Relaxed structures: Fm-3m MgO(100) on Immm Rb2PtS2(011)

10 cells of MgO(100) on 4 of Rb2PtS2(011), with [001] along [3-11]; the film is strained by +4.6% and −3.1% in the plane and −0.2% along its normal. The learned potential PET-MAD placed the film on the substrate, for up to three pairs of terminations. DFT then relaxed up to 6 Å on each side of the interface, with the rest of the substrate held and the rest of the film rigid, and the same atoms of each slab alone.

The strained slab of Fm-3m MgO(100) alone (90 Mg and 90 O atoms), relaxed in r2SCAN+rVV10:
180
Lattice="-5.4622 6.0955 0 -9.1037 -6.0955 0 0 0 30.24" pbc="T T F"
O -8.456 -3.99 6.73
O -11.187 -0.942 6.73
O -8.274 -0.942 6.73
O -5.361 -0.942 6.73
O -2.447 -0.942 6.73
O -11.005 2.105 6.73
O -8.092 2.105 6.73
O -5.178 2.105 6.73
O -2.265 2.105 6.73
O -4.996 5.153 6.73
Mg -9.821 -2.466 6.772
Mg -6.908 -2.466 6.772
Mg -3.995 -2.466 6.772
Mg -12.552 0.581 6.772
Mg -9.639 0.581 6.772
Mg -6.726 0.581 6.772
Mg -3.813 0.581 6.772
Mg -0.9 0.581 6.772
Mg -6.544 3.629 6.772
Mg -3.631 3.629 6.772
Mg -8.456 -3.99 8.842
O -9.821 -2.466 8.85
O -6.908 -2.466 8.85
O -3.995 -2.466 8.85
Mg -11.187 -0.942 8.842
Mg -8.274 -0.942 8.842
Mg -5.36 -0.942 8.842
Mg -2.447 -0.942 8.842
O -12.552 0.581 8.85
O -9.639 0.581 8.85
O -6.726 0.581 8.85
O -3.813 0.581 8.85
O -0.9 0.581 8.85
Mg -11.005 2.105 8.842
Mg -8.092 2.105 8.842
Mg -5.178 2.105 8.842
Mg -2.265 2.105 8.842
O -6.544 3.629 8.85
O -3.631 3.629 8.85
Mg -4.996 5.153 8.842
O -8.456 -3.99 10.939
Mg -9.821 -2.466 10.94
Mg -6.908 -2.466 10.94
Mg -3.995 -2.466 10.94
O -11.187 -0.942 10.939
O -8.274 -0.942 10.939
O -5.36 -0.942 10.939
O -2.447 -0.942 10.939
Mg -12.552 0.581 10.94
Mg -9.639 0.581 10.94
Mg -6.726 0.581 10.94
Mg -3.813 0.581 10.94
Mg -0.899 0.581 10.94
O -11.005 2.105 10.939
O -8.091 2.105 10.939
O -5.178 2.105 10.939
O -2.265 2.105 10.939
Mg -6.544 3.629 10.94
Mg -3.631 3.629 10.94
O -4.996 5.153 10.939
Mg -8.455 -3.99 13.031
O -9.821 -2.466 13.031
O -6.908 -2.466 13.031
O -3.994 -2.466 13.031
Mg -11.186 -0.942 13.031
Mg -8.273 -0.942 13.031
Mg -5.36 -0.942 13.031
Mg -2.447 -0.942 13.031
O -12.552 0.581 13.031
O -9.639 0.581 13.031
O -6.726 0.581 13.031
O -3.812 0.581 13.031
O -0.899 0.581 13.031
Mg -11.004 2.105 13.031
Mg -8.091 2.105 13.031
Mg -5.178 2.105 13.031
Mg -2.265 2.105 13.031
O -6.543 3.629 13.031
O -3.63 3.629 13.031
Mg -4.996 5.153 13.031
O -8.455 -3.99 15.12
Mg -9.821 -2.466 15.12
Mg -6.908 -2.466 15.12
Mg -3.994 -2.466 15.12
O -11.186 -0.942 15.12
O -8.273 -0.942 15.12
O -5.36 -0.942 15.12
O -2.447 -0.942 15.12
Mg -12.552 0.581 15.12
Mg -9.639 0.581 15.12
Mg -6.726 0.581 15.12
Mg -3.812 0.581 15.12
Mg -0.899 0.581 15.12
O -11.004 2.105 15.12
O -8.091 2.105 15.12
O -5.178 2.105 15.12
O -2.265 2.105 15.12
Mg -6.543 3.629 15.12
Mg -3.63 3.629 15.12
O -4.996 5.153 15.12
Mg -8.455 -3.99 17.209
O -9.821 -2.466 17.209
O -6.908 -2.466 17.209
O -3.994 -2.466 17.209
Mg -11.186 -0.942 17.209
Mg -8.273 -0.942 17.209
Mg -5.36 -0.942 17.209
Mg -2.447 -0.942 17.209
O -12.552 0.581 17.209
O -9.639 0.581 17.209
O -6.726 0.581 17.209
O -3.812 0.581 17.209
O -0.899 0.581 17.209
Mg -11.004 2.105 17.209
Mg -8.091 2.105 17.209
Mg -5.178 2.105 17.209
Mg -2.265 2.105 17.209
O -6.543 3.629 17.209
O -3.63 3.629 17.209
Mg -4.996 5.153 17.209
O -8.457 -3.991 19.284
Mg -9.823 -2.468 19.3
Mg -6.91 -2.468 19.3
Mg -3.997 -2.468 19.3
O -11.188 -0.943 19.284
O -8.275 -0.943 19.284
O -5.362 -0.943 19.284
O -2.449 -0.943 19.284
Mg -12.554 0.579 19.3
Mg -9.641 0.579 19.3
Mg -6.728 0.579 19.3
Mg -3.815 0.579 19.3
Mg -0.902 0.579 19.3
O -11.006 2.105 19.284
O -8.093 2.105 19.284
O -5.18 2.105 19.284
O -2.267 2.105 19.284
Mg -6.546 3.627 19.3
Mg -3.633 3.627 19.3
O -4.998 5.152 19.284
Mg -8.455 -3.988 21.388
O -9.825 -2.468 21.37
O -6.912 -2.468 21.37
O -3.998 -2.468 21.37
Mg -11.186 -0.94 21.388
Mg -8.273 -0.94 21.388
Mg -5.36 -0.94 21.388
Mg -2.447 -0.94 21.388
O -12.556 0.58 21.37
O -9.643 0.58 21.37
O -6.73 0.58 21.37
O -3.816 0.58 21.37
O -0.903 0.58 21.37
Mg -11.004 2.107 21.388
Mg -8.091 2.107 21.388
Mg -5.178 2.107 21.388
Mg -2.265 2.107 21.388
O -6.548 3.628 21.37
O -3.634 3.628 21.37
Mg -4.996 5.155 21.388
O -8.458 -3.991 23.486
Mg -9.823 -2.467 23.468
Mg -6.909 -2.467 23.468
Mg -3.996 -2.467 23.468
O -11.189 -0.944 23.486
O -8.276 -0.944 23.486
O -5.363 -0.944 23.486
O -2.449 -0.944 23.486
Mg -12.554 0.581 23.468
Mg -9.641 0.581 23.468
Mg -6.727 0.581 23.468
Mg -3.814 0.581 23.468
Mg -0.901 0.581 23.468
O -11.007 2.104 23.486
O -8.094 2.104 23.486
O -5.18 2.104 23.486
O -2.267 2.104 23.486
Mg -6.545 3.629 23.468
Mg -3.632 3.629 23.468
O -4.998 5.152 23.486
